Relaxed structures: amorphous La60Ti35Si5 oxide

A learned potential made each cell by melting and quenching, and DFT then relaxed it at 0 K.

A cell of the glass, with its volume free (La22O63Si2Ti13), relaxed in r2SCAN+rVV10:
100
Lattice="11.2162 0 0 0 11.2162 0 0 0 11.2162" pbc="T T T"
O 3.445 8.206 0.038
La 10.428 8.8 0.158
O 7.339 2.38 0.383
O 4.201 1 0.494
O 0.829 10.647 0.663
La 8.557 4.633 0.812
O 8.459 7.331 0.943
Si 8.303 1.226 0.986
La 4.97 6.866 1.12
O 2.411 4.63 1.194
O 0.92 7.612 1.165
O 10.765 5.31 1.373
O 9.491 2.067 1.856
La 0.6 3.305 1.933
O 5.108 9.758 1.893
La 2.563 9.326 1.962
O 7.518 0.426 2.207
O 4.917 4.701 2.277
O 9.842 9.374 2.436
La 7.487 9.044 2.506
La 5.007 0.801 2.636
Ti 0.383 6.528 2.627
La 10.832 0.155 2.653
O 7.911 4.331 2.954
O 3.29 6.724 2.995
O 2.747 2.793 3.054
Ti 3.237 4.81 3.114
O 1.953 0.118 3.204
O 6.418 6.745 3.379
Ti 6.336 4.87 3.609
O 0.972 5.076 3.642
O 1.224 8.048 3.611
O 10.143 6.675 3.761
O 5.935 2.824 3.878
La 8.069 2.132 4.02
O 0.341 1.938 4.105
O 3.592 9.322 4.226
Ti 2.214 1.587 4.326
Ti 2.894 7.799 4.713
O 3.968 1.042 4.804
O 8.163 8.834 4.765
O 9.617 11.132 4.788
O 6.647 0.095 4.863
O 3.637 4.673 4.868
Ti 10.445 5.246 4.989
La 10.661 8.716 5.017
O 9.635 3.596 5.126
O 6.681 4.848 5.436
Ti 7.962 10.488 5.745
La 6.911 7.172 5.953
O 4.469 7.582 5.999
La 5.023 2.955 6.056
O 9.02 5.927 6.088
O 1.773 8.219 6.059
O 2.076 2.451 6.208
La 4.616 10.364 6.155
O 0.332 5.649 6.305
La 10.699 1.481 6.379
O 7.355 2.573 6.545
Ti 8.301 4.132 6.725
O 1.491 11.191 6.752
O 6.901 9.493 6.926
O 8.737 0.28 7.215
La 2.288 4.696 7.182
O 10.204 8.53 7.229
O 4.185 1.003 7.516
O 4.602 5.073 7.574
O 9.786 3.435 7.745
Ti 2.433 1.305 7.795
Ti 4.224 7.45 7.838
O 7.55 4.897 8.187
La 10.128 6.375 8.243
La 1.34 9.158 8.158
O 3.938 9.226 8.207
O 2.591 6.817 8.366
O 5.893 7.11 8.445
O 0.285 1.572 8.603
O 2.66 2.929 8.762
La 8.389 9.987 8.877
Ti 5.674 5.173 9.072
La 7.574 2.136 9.157
O 0.614 4.794 9.167
O 6.588 0.076 9.439
Ti 11.045 3.181 9.443
O 5.658 3.34 9.396
O 2.313 0.045 9.47
O 10.866 10.361 9.512
O 8.639 7.688 9.608
O 0.272 7.603 9.681
Ti 0.733 0.419 10.276
O 9.51 3.411 10.32
O 4.323 5.446 10.375
La 4.763 10.297 10.402
O 6.881 5.896 10.745
La 1.935 6.312 10.66
La 3.726 3.053 10.835
Si 7.57 7.377 10.775
O 0.766 2.267 10.979
O 6.514 8.57 11.015
O 8.984 0.18 11.172

A cell of the glass, with its volume free (La22O63Si2Ti13), relaxed in r2SCAN+rVV10:
100
Lattice="11.1866 0 0 0 11.1866 0 0 0 11.1866" pbc="T T T"
O 6.218 6.106 0.207
O 5.485 10.995 0.181
O 10.745 5.226 0.343
Ti 7.056 0.605 0.461
O 1.694 3.158 0.867
O 2.045 7.782 0.918
O 8.144 10.076 0.96
La 6.382 8.468 1.093
Ti 4.983 5.172 1.211
O 10.469 0.729 1.351
La 10.642 3.092 1.524
O 8.464 6.845 1.705
La 10.905 7.271 1.681
La 1.402 11.05 1.662
O 3.375 1.094 1.826
O 4.833 3.451 1.825
O 4.158 9.093 1.804
O 3.607 6.024 1.996
O 7.019 0.951 2.307
O 11.023 9.429 2.632
Ti 3.212 7.917 2.744
O 8.74 4.215 2.812
O 0.83 4.899 2.94
O 6.302 5.501 2.93
La 8.954 10.707 3.011
La 2.789 3.259 3.207
Ti 8.066 5.912 3.174
O 6.498 9.532 3.227
La 6.643 2.988 3.35
La 4.666 10.993 3.251
O 2.418 9.746 3.526
O 1.381 7.47 3.652
O 0.5 2.467 4.043
O 4.36 7.635 4.104
O 10.063 6.19 4.184
Ti 1.037 5.847 4.429
Ti 0.861 9.26 4.409
O 8.562 1.798 4.451
O 7.897 7.357 4.505
O 2.847 1.311 4.619
O 4.747 3.492 4.716
O 0.247 11.002 4.821
O 2.657 5.211 4.993
O 6.092 1.188 5.097
O 10.181 8.712 5.115
Si 9.394 7.315 5.182
O 8.087 10.574 5.219
La 9.827 3.612 5.332
La 5.014 5.637 5.329
Ti 1.129 1.38 5.406
Si 7.63 0.923 5.489
La 6.217 8.86 5.472
O 7.549 4.696 5.649
O 4.406 10.437 6.015
O 1.527 8.782 6.128
O 0.487 5.426 6.218
La 4.192 1.768 6.553
O 10.846 1.824 6.564
O 2.017 2.943 6.626
O 9.27 6.821 6.702
La 9.955 10.688 6.823
Ti 3.139 9.406 6.868
O 1.974 0.195 7.047
O 8.095 1.231 6.992
Ti 2.132 4.669 6.976
O 4.272 8.019 7.091
O 6.737 6.892 7.337
O 3.906 4.971 7.381
Ti 7.967 5.305 7.396
O 7.271 9.531 7.467
O 9.311 4.004 7.623
Ti 8.016 8.077 8.317
O 9.74 8.946 8.36
La 11.095 6.968 8.521
O 5.236 1.371 8.659
O 6.823 4.631 8.696
O 1.274 4.772 8.698
O 3.139 9.861 8.728
La 11.142 2.779 8.787
Ti 1.744 0.065 8.918
O 11.064 0.296 8.905
La 7.497 2.345 8.954
O 8.854 6.356 9.018
La 4.998 6.364 9.054
La 5.658 10.25 9.057
O 2.244 1.657 9.471
O 2.239 7.22 9.46
O 7.838 0.229 9.921
O 7.195 8.409 9.858
O 9.466 3.034 10.416
O 4.514 8.343 10.418
Ti 2.706 8.585 10.52
La 9.872 10.12 10.546
O 10.703 7.978 10.706
O 1.587 10.211 10.659
O 4.112 4.668 10.753
La 8.432 5.199 10.879
La 4.128 2.157 11.004
La 1.895 5.327 11.148
O 6.617 2.354 11.169

A cell of the glass, with its volume free (La22O63Si2Ti13), relaxed in r2SCAN+rVV10:
100
Lattice="11.3746 0 0 0 11.3746 0 0 0 11.3746" pbc="T T T"
La 3.519 3.82 0.47
O 3.944 9.371 0.468
O 6.098 0.574 0.636
O 7.892 5.232 0.698
O 1.782 6.742 0.702
O 8.626 1.673 0.823
La 11.142 2.432 0.831
O 0.442 0.276 0.858
O 1.107 4.297 0.935
Ti 0.027 8.006 1.026
Ti 6.544 6.397 1.167
O 4.691 6.05 1.388
O 10.101 9.326 1.363
O 10.393 6.515 1.533
O 3.526 1.601 1.623
O 7.188 8.033 1.609
O 5.586 3.176 1.757
Ti 5.327 1.447 2.143
La 3.316 8.121 2.138
La 7.822 10.493 2.261
La 7.955 3.535 2.442
O 0.92 8.208 2.645
O 10.279 3.563 2.727
O 3.102 4.455 2.82
O 5.503 10.294 2.787
O 6.681 5.596 2.949
La 0.619 5.381 2.955
O 7.001 1.349 3.116
La 0.496 10.606 3.084
Ti 4.75 5.361 3.271
O 0.797 1.493 3.403
La 8.757 7.148 3.426
O 2.958 10.246 3.545
O 9.647 0.028 3.63
O 4.575 0.996 4.01
O 4.258 6.843 4.021
Si 4.468 10.695 3.958
La 2.658 2.484 4.175
O 8.152 9.326 4.274
O 4.922 4.051 4.739
O 10.449 6.17 4.693
La 10.521 2.332 4.88
O 8.247 3.377 4.907
O 0.915 3.972 4.87
Ti 9.284 10.507 5.228
O 7.532 6.736 5.311
La 6.543 1.883 5.373
O 5.014 10.232 5.431
O 11.058 10.25 5.597
O 8.639 0.637 6.076
La 6.363 8.347 6.255
O 1.026 1.2 6.499
O 3.85 2.33 6.503
Ti 4.424 4.096 6.477
La 0.346 5.582 6.486
La 8.188 5.069 6.619
O 8.643 9.383 6.846
O 2.311 9.951 7
O 6.102 3.692 7.184
O 2.585 4.472 7.193
Ti 0.832 10.875 7.161
O 10.559 3.598 7.312
O 4.661 5.87 7.309
La 4.254 11.297 7.516
O 6.282 1.227 7.643
O 1.799 7.021 7.738
O 9.918 6.625 7.756
Ti 9.729 8.424 7.992
O 7.071 6.688 8.105
O 6.165 9.839 8.17
Ti 3.036 5.922 8.32
O 11.151 9.557 8.317
La 7.999 11.293 8.282
La 1.8 2.449 8.479
Ti 5.803 2.693 8.879
O 8.343 4.191 8.923
O 1.337 0.113 8.965
Ti 9.854 3.243 8.982
Ti 5.687 6.151 9.119
O 4.233 1.972 9.266
O 4.118 7.234 9.334
La 2.111 8.802 9.313
O 9.934 1.455 9.39
O 8.937 8.656 9.546
O 3.853 10.352 9.502
O 5.301 4.426 9.682
O 2.248 5.049 9.82
O 7.095 1.955 9.99
O 10.777 4.231 10.224
La 8.949 6.218 10.255
O 11.197 7.02 10.444
La 5.731 9.289 10.501
O 6.44 6.935 10.645
La 10.531 10.576 10.592
O 1.894 2.296 10.747
O 7.975 10.923 10.76
Ti 0.882 5.592 10.963
Si 7.487 1.043 11.249
O 0.997 9.302 11.24
La 2.686 0.155 11.298

A cell of the glass, with its volume free (La22O63Si2Ti13), relaxed in r2SCAN+rVV10:
100
Lattice="11.2958 0 0 0 11.2958 0 0 0 11.2958" pbc="T T T"
O 10.116 8.166 0.005
O 8.564 11 0.03
La 1.209 2.132 0.446
O 2.669 4.285 0.38
Ti 10.371 10.251 0.436
O 3.854 9.041 0.625
O 0.239 5.34 0.681
Ti 6.992 10.332 0.744
O 0.8 9.917 0.997
O 4.722 2.387 1.248
O 10.498 0.794 1.298
Ti 4.587 4.135 1.294
O 2.117 6.986 1.338
Ti 8.685 1.435 1.387
La 7.15 6.955 1.729
La 4.034 0.068 1.764
O 7.093 0.608 1.916
O 4.797 6.677 1.881
Ti 1.543 4.886 2.073
La 11.191 7.617 2.07
Ti 3.499 7.813 2.187
O 6.464 9.285 2.193
O 2.031 0.968 2.449
O 9.799 9.601 2.392
O 0.813 3.351 2.525
O 6.031 4.477 2.456
O 8.763 2.64 2.726
O 3.339 4.415 2.793
O 9.106 6.676 2.957
O 3.898 9.494 3.228
La 0.273 11.103 3.337
O 0.573 5.806 3.446
La 6.441 2.303 3.607
O 4.624 0.984 3.811
O 1.115 8.943 3.941
La 9.801 4.429 4.047
O 3.202 7.304 4.068
Ti 5.703 9.246 4.081
La 2.79 2.446 4.247
O 6.409 7.601 4.229
La 4.833 5.548 4.359
La 8.807 8.683 4.429
O 7.035 10.243 4.76
O 10.663 2.211 4.947
Ti 2.722 9.234 4.862
O 9.962 10.714 5.214
O 5.034 3.343 5.253
O 2.248 11.096 5.251
O 2.547 4.582 5.416
O 7.952 4.853 5.509
La 1.164 6.506 5.605
Ti 9.492 1.124 5.711
O 7.705 1.632 5.715
O 4.672 9.443 5.679
O 10.226 7.867 6.088
O 10.763 4.989 6.175
O 2.342 8.411 6.446
O 2.245 2.295 6.749
O 4.546 5.637 6.803
La 6.187 11.185 6.838
Ti 2.547 0.498 6.98
La 6.661 3.54 7.114
Ti 3.356 4.231 7.094
La 8.929 6.063 7.303
O 10.213 1.043 7.369
La 4.591 7.826 7.437
O 7.137 7.915 7.395
La 10.717 9.792 7.45
La 0.073 3.255 7.619
O 4.101 0.353 7.829
O 8.215 10.42 8.029
O 1.363 10.991 8.033
O 2.031 4.966 8.148
O 4.468 3.264 8.177
O 9.11 3.686 8.35
O 6.733 1.538 8.534
O 6.839 5.329 8.66
O 9.333 8.185 8.835
Ti 7.527 8.926 8.812
O 5.699 9.501 8.815
La 8.927 1.203 9.328
O 0.662 8.179 9.337
O 10.595 6.059 9.442
O 3.456 8.346 9.451
Si 10.506 7.643 9.813
La 4.874 1.858 9.935
O 11.136 2.747 9.964
O 10.794 10.662 10.019
Si 6.284 5.535 10.148
O 5.322 6.87 10.207
La 1.97 10.065 10.153
La 2.009 6.041 10.271
Ti 5.011 8.736 10.486
O 2.888 0.83 10.839
O 5.357 4.341 10.789
La 9.605 4.406 10.752
O 7.044 8.715 10.865
O 7.595 5.709 11.126
O 5.556 10.86 11.106
O 8.337 2.46 11.26

A cell of the glass, with its volume free (La22O61SiTi13), relaxed in r2SCAN+rVV10:
97
Lattice="11.2933 0 0 0 11.2933 0 0 0 11.2933" pbc="T T T"
O 6.912 6.573 0.348
O 8.357 1.873 0.51
O 0.069 3.185 0.793
O 0.305 9.229 0.804
O 3.614 7.213 0.996
O 9.275 10.297 1.002
La 4.755 4.944 1.193
La 7.094 11.262 1.227
Ti 0.739 4.856 1.302
Ti 8.08 5.566 1.315
O 6.993 4.161 1.435
O 2.466 4.259 1.44
La 10.346 1.296 1.746
O 0.346 6.664 1.696
O 2.564 1.369 1.936
O 6.28 9.017 1.945
La 10.246 8.466 2.554
O 8.385 6.891 2.659
O 5.426 0.403 2.833
Ti 3.59 0.247 2.94
O 9.148 4.236 2.941
O 2.763 9.953 3.073
O 5.668 6.447 3.165
O 0.578 4.571 3.332
La 3.595 7.743 3.333
Ti 6.766 7.912 3.255
O 8.472 0.876 3.367
O 4.747 3.603 3.364
La 7.099 2.933 3.556
La 2.423 3.153 3.669
O 11.154 2.081 3.78
Ti 10.383 3.828 4.155
O 10.617 10.5 4.205
O 2.953 5.706 4.385
O 8.181 8.855 4.37
O 3.223 0.818 4.63
O 5.527 8.634 4.613
La 6.776 10.856 4.747
O 10.631 7.868 4.858
Ti 9.971 0.998 4.991
O 9.16 2.636 5.347
O 7.155 4.656 5.277
La 1.545 10.416 5.305
La 4.859 4.859 5.421
O 2.546 8.308 5.467
O 6.235 1.85 5.564
O 10.496 4.992 5.596
La 1.126 6.413 5.647
La 8.681 6.383 5.609
Ti 9.733 9.423 5.685
O 0.09 0.993 6.147
O 8.822 11.153 6.123
O 2.693 3.099 6.201
O 5.78 10.631 6.81
La 4.376 1.318 6.875
La 4.545 8.683 6.89
O 11.1 9.707 6.879
O 8.887 8.391 7.097
La 7.599 3.166 7.184
O 5.101 6.438 7.279
O 2.986 10.421 7.412
O 5.295 3.771 7.545
Si 2.227 3.561 7.689
O 2.383 5.209 7.671
O 8.567 5.314 7.743
O 0.058 7.001 7.766
O 0.73 3.219 8.201
La 10.889 0.987 8.374
Ti 10.4 8.433 8.365
Ti 3.894 5.99 8.562
La 7.249 10.541 8.634
O 5.925 1.544 8.77
O 3.253 2.943 8.817
O 6.245 8.466 8.869
La 10.722 5.111 9.016
O 3.324 7.613 9.015
Ti 2.239 10.272 9.121
O 1.786 0.699 9.209
O 9.351 2.73 9.164
La 7.325 6.431 9.287
O 9.561 10.313 9.256
Ti 5.2 3.117 9.419
O 0.635 9.311 9.439
O 6.964 3.835 9.733
O 9.618 7.475 9.694
O 4.818 5.361 9.959
Ti 8.415 3.246 10.648
O 3.201 9.888 10.554
O 0.995 5.375 10.728
O 6.264 10.53 10.661
Ti 10.525 10.165 10.922
O 11.174 0.525 10.956
La 5.119 8.559 10.994
La 2.199 2.28 11.059
O 4.521 2.848 11.107
O 9.124 4.925 11.112
La 1.613 7.621 11.098

A cell of the glass, with its volume free (La22O61Si2Ti12), relaxed in r2SCAN+rVV10:
97
Lattice="11.2496 0 0 0 11.2496 0 0 0 11.2496" pbc="T T T"
Ti 8.511 8.611 0.069
O 9.972 0.829 0.379
La 5.914 6.164 0.354
O 8.774 6.828 0.394
O 3.823 0.2 0.693
O 4.401 4.067 0.692
O 1.307 0.582 0.782
O 7 2.634 0.751
La 0.143 2.708 0.793
O 6.606 8.503 0.777
O 11.22 5 1.535
La 3.513 8.817 1.538
O 1.308 7.992 1.552
O 8.698 9.759 1.582
La 11.165 10.11 1.594
La 8.292 0.964 1.983
Ti 2.807 0.823 2.132
O 4.186 6.675 2.07
O 2.217 2.582 2.24
La 2.373 5.213 2.234
O 6.313 10.959 2.229
O 6.673 5.141 2.413
Ti 6.894 9.258 2.398
O 9.309 3.124 2.537
La 9 5.403 2.516
La 5.573 3.018 2.581
O 2.136 10.469 2.854
O 7.98 7.589 3.135
O 5.372 8.75 3.314
O 10.491 0.986 3.375
O 4.049 1.226 3.542
O 4.129 4.469 3.788
O 10.413 8.877 3.856
Ti 10.31 2.749 4.077
O 0.69 3.571 4.109
La 5.571 6.391 4.088
Si 8.86 8.467 4.185
O 7.029 1.647 4.296
O 1.375 6.303 4.273
O 8.044 9.899 4.272
La 1.553 8.733 4.497
La 5.556 10.967 4.645
O 9.808 4.829 4.722
La 2.884 2.906 4.961
Ti 0.385 5.195 5.288
O 3.567 9.605 5.48
La 10.023 11.062 5.452
O 7.17 5.121 5.567
O 8.799 7.63 5.567
O 9.83 2.141 5.717
O 0.898 10.557 5.707
O 6.122 8.796 5.925
O 5.001 3.155 6.402
O 1.474 4.318 6.438
Ti 8.656 5.779 6.364
La 7.523 2.158 6.518
Ti 4.513 8.454 6.542
O 10.749 6.308 6.612
O 4.431 6.629 6.558
O 5.454 0.612 6.95
O 2.718 1.647 6.929
O 1.812 8.207 7.002
O 8.459 0.065 7.243
La 7.866 8.907 7.43
O 8.974 4.241 7.539
La 2.29 10.647 7.512
Ti 0.146 7.75 7.562
Ti 4.46 1.931 7.748
O 7.749 6.572 7.732
O 10.319 9.214 7.687
La 5.726 4.973 7.759
O 4.455 9.155 8.211
La 1.179 3.062 8.366
O 3.476 3.656 8.6
O 5.997 2.649 8.829
O 0.843 0.763 9.096
O 0.7 7.11 9.111
O 3.795 0.751 9.24
O 8.918 2.324 9.236
Si 9.124 3.984 9.153
La 3.072 7.36 9.246
La 9.618 11.204 9.474
O 4.682 5.651 9.712
O 7.768 9.258 9.735
O 10.586 4.282 9.796
O 7.77 4.43 9.953
O 2.288 9.932 10.072
Ti 7.195 2.397 10.212
La 5.415 10.364 10.168
O 7.277 0.583 10.342
Ti 2.295 0.431 10.43
Ti 3.392 4.178 10.435
O 2.068 2.779 10.585
O 4.418 8.229 10.812
O 2.243 5.54 10.88
O 10.273 9.045 10.898
La 11.203 6.653 11.191
